Relaxed structures: Cmc21 MoP2(010) on Pmn21 AgCu2PS4(110)

4 cells of MoP2(010) on 1 of AgCu2PS4(110), with [100] along [001]; the film is strained by −1.6% and −2.6% in the plane and +1.0% along its normal. The learned potential PET-MAD placed the film on the substrate, for up to three pairs of terminations. DFT then relaxed up to 6 Å on each side of the interface, with the rest of the substrate held and the rest of the film rigid, and the same atoms of each slab alone.

The interface (8 Ag, 16 Cu, 24 Mo, 56 P and 32 S atoms), relaxed in r2SCAN+rVV10:
136
Lattice="6.148 0 0 0 9.8216 0 0 0 50.4" pbc="T T F"
S 2.648 6.418 7.181
Ag 0.354 7.017 7.745
S 5.189 9.098 7.706
Cu 3.116 8.344 8.2
S 2.347 3.348 8.38
S 5.186 5.13 8.841
P 3.1 5.214 8.786
Cu 0.279 3.312 9.139
S 1.942 0.061 9.226
P 6.033 9.668 9.48
S 5.209 1.685 9.941
Cu 2.92 1.926 10.063
S 2.335 5.95 10.596
Cu 0.048 6.166 10.609
S 5.602 8.347 11.035
Ag 3.074 8.387 11.052
S 2.51 2.636 12.146
Ag 0.032 2.696 12.072
Cu 3.105 4.79 12.432
S 5.362 5.067 12.473
Cu 0.031 9.174 13.071
S 2.288 9.268 13.335
P 3.05 1.341 13.671
S 5.108 1.209 13.831
S 2.034 5.891 14.108
P 6.124 5.759 14.268
S 5.362 7.653 14.604
Cu 3.105 7.747 14.867
S 2.288 2.033 15.465
Cu 0.031 2.31 15.507
S 5.585 4.487 15.813
Ag 3.087 4.423 15.891
Ag 0.013 8.529 16.867
S 2.511 8.465 16.945
Cu 3.105 0.82 17.251
S 5.362 1.097 17.293
Cu 0.031 5.205 17.891
S 2.288 5.298 18.154
P 3.05 7.192 18.49
S 5.108 7.061 18.651
S 2.034 1.922 18.928
P 6.124 1.79 19.088
S 5.362 3.684 19.424
Cu 3.105 3.778 19.687
S 2.288 7.885 20.285
Cu 0.012 8.159 20.347
Ag 3.136 0.42 20.645
S 5.616 0.543 20.661
S 2.476 4.499 21.746
Ag 6.103 4.441 21.775
S 5.326 6.924 22.109
Cu 3.037 6.732 22.162
Cu 0.034 1.428 22.708
S 2.307 1.182 22.902
P 2.927 3.123 23.244
S 4.984 3.16 23.676
S 1.94 7.818 23.879
P 5.969 7.813 23.866
S 5.273 9.689 24.103
Cu 3.088 9.648 24.846
S 1.871 3.514 24.94
Cu 6.059 4.682 25.155
Ag 2.812 5.885 25.218
S 5.241 6.758 25.478
P 0.282 9.532 27.224
P 3.253 9.487 27.154
P 0.23 4.509 27.397
P 3.301 4.607 27.398
Mo 4.86 8.114 28.502
Mo 1.775 3.157 28.628
Mo 4.835 3.156 28.625
Mo 1.768 8.104 28.573
P 3.305 1.225 28.728
P 0.229 1.23 28.771
P 0.234 6.2 28.778
P 3.321 6.218 28.819
P 0.236 3.696 30.42
P 3.304 3.7 30.424
P 0.23 8.612 30.38
P 3.309 8.61 30.373
Mo 1.771 0.68 30.625
Mo 4.839 0.678 30.619
Mo 1.769 5.611 30.644
Mo 4.849 5.612 30.646
P 0.233 2.148 31.887
P 3.304 2.151 31.886
P 0.232 7.085 31.881
P 3.308 7.084 31.88
P 1.77 4.621 32.947
P 4.844 4.621 32.947
P 1.77 9.532 32.947
P 4.844 9.532 32.947
Mo 0.232 3.151 34.177
Mo 3.306 3.151 34.177
Mo 0.232 8.061 34.177
Mo 3.306 8.061 34.177
P 1.768 1.268 34.426
P 4.842 1.268 34.426
P 1.768 6.178 34.426
P 4.842 6.178 34.426
P 1.769 3.722 36.025
P 4.843 3.722 36.025
P 1.769 8.633 36.025
P 4.843 8.633 36.025
Mo 0.231 0.692 36.274
Mo 3.305 0.692 36.274
Mo 0.231 5.603 36.274
Mo 3.305 5.603 36.274
P 1.77 2.166 37.503
P 4.844 2.166 37.503
P 1.77 7.076 37.503
P 4.844 7.076 37.503
P 0.229 4.598 38.566
P 3.303 4.598 38.566
P 0.229 9.508 38.566
P 3.303 9.508 38.566
Mo 1.767 3.145 39.803
Mo 4.841 3.145 39.803
Mo 1.767 8.056 39.803
Mo 4.841 8.056 39.803
P 0.231 1.242 40.031
P 3.305 1.242 40.031
P 0.231 6.153 40.031
P 3.305 6.153 40.031
P 0.231 3.699 41.747
P 3.305 3.699 41.747
P 0.231 8.61 41.747
P 3.305 8.61 41.747
Mo 1.768 0.701 41.8
Mo 4.842 0.701 41.8
Mo 1.768 5.612 41.8
Mo 4.842 5.612 41.8
P 0.232 2.079 43.207
P 3.305 2.079 43.207
P 0.232 6.989 43.207
P 3.305 6.989 43.207

The strained slab of Cmc21 MoP2(010) alone (24 Mo and 48 P atoms), relaxed in r2SCAN+rVV10:
72
Lattice="6.148 0 0 0 9.8216 0 0 0 30.24" pbc="T T F"
P 0.172 4.577 7.153
P 3.246 4.577 7.153
P 0.172 9.488 7.153
P 3.246 9.488 7.153
Mo 1.709 3.19 8.491
Mo 4.783 3.19 8.491
Mo 1.709 8.101 8.491
Mo 4.783 8.101 8.491
P 0.172 1.258 8.655
P 3.246 1.258 8.655
P 0.172 6.169 8.655
P 3.246 6.169 8.655
P 0.172 3.702 10.301
P 3.246 3.702 10.301
P 0.172 8.613 10.301
P 3.246 8.613 10.301
Mo 1.709 0.69 10.524
Mo 4.783 0.69 10.524
Mo 1.709 5.601 10.524
Mo 4.783 5.601 10.524
P 0.172 2.16 11.778
P 3.245 2.16 11.778
P 0.172 7.071 11.778
P 3.245 7.071 11.778
P 1.709 4.627 12.841
P 4.783 4.627 12.841
P 1.709 9.537 12.841
P 4.783 9.537 12.841
Mo 0.171 3.156 14.072
Mo 3.245 3.156 14.072
Mo 0.171 8.067 14.072
Mo 3.245 8.067 14.072
P 1.707 1.273 14.32
P 4.781 1.273 14.32
P 1.707 6.184 14.32
P 4.781 6.184 14.32
P 1.707 3.727 15.919
P 4.781 3.727 15.919
P 1.707 8.638 15.919
P 4.781 8.638 15.919
Mo 0.17 0.697 16.168
Mo 3.244 0.697 16.168
Mo 0.17 5.608 16.168
Mo 3.244 5.608 16.168
P 1.709 2.171 17.397
P 4.783 2.171 17.397
P 1.709 7.081 17.397
P 4.783 7.081 17.397
P 0.168 4.603 18.46
P 3.242 4.603 18.46
P 0.168 9.514 18.46
P 3.242 9.514 18.46
Mo 1.706 3.151 19.697
Mo 4.78 3.151 19.697
Mo 1.706 8.061 19.697
Mo 4.78 8.061 19.697
P 0.17 1.248 19.926
P 3.244 1.248 19.926
P 0.17 6.159 19.926
P 3.244 6.159 19.926
P 0.17 3.704 21.641
P 3.244 3.704 21.641
P 0.17 8.615 21.641
P 3.244 8.615 21.641
Mo 1.707 0.706 21.694
Mo 4.781 0.706 21.694
Mo 1.707 5.617 21.694
Mo 4.781 5.617 21.694
P 0.17 2.084 23.101
P 3.244 2.084 23.101
P 0.17 6.995 23.101
P 3.244 6.995 23.101
